Relaxed crystal structures

OsSb2O7 (Cmmm), relaxed in r2SCAN+rVV10:
{"group": "Cmmm", "cell": {"a": 7.293, "b": 10.336, "c": 3.557}, "sites": [["Os", "2a", 0, 0, 0], ["Sb", "4f", 0.25, 0.25, 0.5], ["O", "2d", 0, 0, 0.5], ["O", "4j", 0, 0.3159, 0.5], ["O", "8p", 0.1919, 0.1367, 0]]}

OsSb2O7 (C2/c), relaxed in r2SCAN+rVV10:
{"group": "C2/c", "cell": {"a": 17.453, "b": 4.722, "c": 5.436, "beta": 92.36}, "sites": [["Os", "4d", 0.25, 0.25, 0.5], ["Sb", "8f", 0.0972, 0.257, 0.8112], ["O", "4e", 0, 0.0746, 0.75], ["O", "8f", 0.0722, 0.4112, 0.1199], ["O", "8f", 0.2101, 0.4232, 0.8048], ["O", "8f", 0.1459, 0.073, 0.5149]]}

OsSb2O7 (P-1), relaxed in r2SCAN+rVV10:
{"group": "P-1", "cell": {"a": 9.395, "b": 4.844, "c": 5.305, "alpha": 90.11, "beta": 94.94, "gamma": 89.27}, "sites": [["Sb", "2i", 0.0001, 0.213, 0.7538], ["Os", "2i", 0.3138, 0.244, 0.1862], ["Sb", "2i", 0.3139, 0.7433, 0.6891], ["O", "2i", 0.1165, 0.0893, 0.1046], ["O", "2i", 0.1162, 0.9057, 0.6048], ["O", "2i", 0.2413, 0.4374, 0.4651], ["O", "2i", 0.2388, 0.5473, 0.9765], ["O", "2i", 0.3662, 0.0748, 0.8918], ["O", "2i", 0.3698, 0.9428, 0.3832], ["O", "2i", 0.4924, 0.4117, 0.251]]}

OsSb2O7 (Pc), relaxed in r2SCAN+rVV10:
{"group": "Pc", "cell": {"a": 9.464, "b": 4.802, "c": 5.303, "beta": 95.43}, "sites": [["Sb", "2a", 0, 0.2136, 0.752], ["Os", "2a", 0.316, 0.2527, 0.1789], ["Sb", "2a", 0.6879, 0.7524, 0.8072], ["O", "2a", 0.1182, 0.0973, 0.1136], ["O", "2a", 0.8874, 0.909, 0.8981], ["O", "2a", 0.2462, 0.4562, 0.4541], ["O", "2a", 0.7636, 0.56, 0.5221], ["O", "2a", 0.3582, 0.0393, 0.9069], ["O", "2a", 0.6275, 0.9244, 0.1097], ["O", "2a", 0.4915, 0.4171, 0.2349]]}

OsSb2O7 (Cc), relaxed in r2SCAN+rVV10:
{"group": "Cc", "cell": {"a": 36.156, "b": 4.777, "c": 5.375, "beta": 93.19}, "sites": [["Sb", "4a", 0, 0.2221, 0.61], ["Sb", "4a", 0.0795, 0.2535, 0.0222], ["Os", "4a", 0.1744, 0.7585, 0.6223], ["Os", "4a", 0.2466, 0.7413, 0.3246], ["Sb", "4a", 0.34, 0.2548, 0.9459], ["Sb", "4a", 0.4174, 0.2479, 0.658], ["O", "4a", 0.0256, 0.0957, 0.9484], ["O", "4a", 0.057, 0.4461, 0.3049], ["O", "4a", 0.0919, 0.0764, 0.7127], ["O", "4a", 0.1288, 0.4253, 0.0746], ["O", "4a", 0.163, 0.9444, 0.909], ["O", "4a", 0.1947, 0.5761, 0.3149], ["O", "4a", 0.2274, 0.9258, 0.6307], ["O", "4a", 0.2589, 0.5547, 0.0398], ["O", "4a", 0.2938, 0.929, 0.3702], ["O", "4a", 0.3291, 0.4101, 0.2586], ["O", "4a", 0.3648, 0.0759, 0.6493], ["O", "4a", 0.3954, 0.4199, 0.9628], ["O", "4a", 0.4335, 0.0723, 0.3619], ["O", "4a", 0.4648, 0.4184, 0.7439]]}

OsSbO5 (P21/c), relaxed in r2SCAN+rVV10:
{"group": "P2_1/c", "cell": {"a": 12.439, "b": 4.745, "c": 5.373, "beta": 101.89}, "sites": [["Os", "4e", 0.1073, 0.9919, 0.8887], ["Sb", "4e", 0.3855, 0.5056, 0.603], ["O", "4e", 0.0486, 0.1726, 0.1761], ["O", "4e", 0.1423, 0.8078, 0.6137], ["O", "4e", 0.2458, 0.1773, 0.9842], ["O", "4e", 0.3479, 0.6621, 0.899], ["O", "4e", 0.4534, 0.3298, 0.3259]]}

OsSb2O7 (Pnna), relaxed in r2SCAN+rVV10:
{"group": "Pnna", "cell": {"a": 5.493, "b": 17.618, "c": 4.675}, "sites": [["Os", "4d", 0.507, 0.25, 0.25], ["Sb", "8e", 0.2001, 0.0959, 0.2577], ["O", "4c", 0.25, 0, 0.0682], ["O", "8e", 0.8968, 0.068, 0.4198], ["O", "8e", 0.2365, 0.2044, 0.4663], ["O", "8e", 0.4876, 0.1475, 0.0574]]}

OsSb2O7 (Pnma), relaxed in r2SCAN+rVV10:
{"group": "Pnma", "cell": {"a": 5.431, "b": 17.573, "c": 4.725}, "sites": [["Os", "4a", 0, 0, 0], ["Sb", "8d", 0.6689, 0.1516, 0.006], ["O", "8d", 0.6883, 0.039, 0.171], ["O", "8d", 0.9721, 0.1037, 0.8247], ["O", "8d", 0.3544, 0.1738, 0.1585], ["O", "4c", 0.7162, 0.25, 0.8337]]}

OsSb2O7 (P21/c), relaxed in r2SCAN+rVV10:
{"group": "P2_1/c", "cell": {"a": 34.871, "b": 4.72, "c": 5.419, "beta": 92.59}, "sites": [["Os", "4e", 0.0362, 0.0001, 0.833], ["Os", "4e", 0.1087, 0.0001, 0.4996], ["Sb", "4e", 0.1855, 0.9935, 0.1904], ["Sb", "4e", 0.2829, 0.5066, 0.8145], ["Sb", "4e", 0.3627, 0.4933, 0.5226], ["Sb", "4e", 0.4601, 0.0067, 0.1459], ["O", "4e", 0.0152, 0.1844, 0.1352], ["O", "4e", 0.0573, 0.8162, 0.5296], ["O", "4e", 0.0879, 0.1837, 0.8028], ["O", "4e", 0.1289, 0.8241, 0.1974], ["O", "4e", 0.1608, 0.1793, 0.4839], ["O", "4e", 0.198, 0.8394, 0.8809], ["O", "4e", 0.2342, 0.1755, 0.2539], ["O", "4e", 0.2702, 0.6624, 0.1227], ["O", "4e", 0.3062, 0.3301, 0.5125], ["O", "4e", 0.3394, 0.67, 0.8245], ["O", "4e", 0.3753, 0.3382, 0.2139], ["O", "4e", 0.4114, 0.6751, 0.5843], ["O", "4e", 0.4475, 0.1618, 0.4546], ["O", "4e", 0.4834, 0.8301, 0.8439]]}

OsSb2O7 (Cc), relaxed in r2SCAN+rVV10:
{"group": "Cc", "cell": {"a": 17.648, "b": 4.756, "c": 5.525, "beta": 92.66}, "sites": [["Os", "4a", 0.098, 0.2666, 0.811], ["Sb", "4a", 0.2467, 0.2438, 0.5134], ["Sb", "4a", 0.4068, 0.248, 0.2284], ["O", "4a", 0.0029, 0.0651, 0.7793], ["O", "4a", 0.0712, 0.4505, 0.0958], ["O", "4a", 0.4251, 0.0869, 0.9184], ["O", "4a", 0.2078, 0.4224, 0.817], ["O", "4a", 0.2895, 0.0835, 0.2123], ["O", "4a", 0.1432, 0.0633, 0.5228], ["O", "4a", 0.3516, 0.4289, 0.5209]]}

OsSb2O7 (P21/c), relaxed in r2SCAN+rVV10:
{"group": "P2_1/c", "cell": {"a": 17.45, "b": 4.722, "c": 5.428, "beta": 92.44}, "sites": [["Os", "4e", 0.0726, 0.0003, 0.8332], ["Sb", "4e", 0.2258, 0.993, 0.5242], ["Sb", "4e", 0.4204, 0.5068, 0.1466], ["O", "4e", 0.0307, 0.1828, 0.1382], ["O", "4e", 0.1127, 0.8249, 0.5319], ["O", "4e", 0.1766, 0.179, 0.8184], ["O", "4e", 0.2509, 0.8392, 0.215], ["O", "4e", 0.323, 0.1754, 0.5869], ["O", "4e", 0.395, 0.6627, 0.4547], ["O", "4e", 0.4669, 0.3298, 0.8445]]}
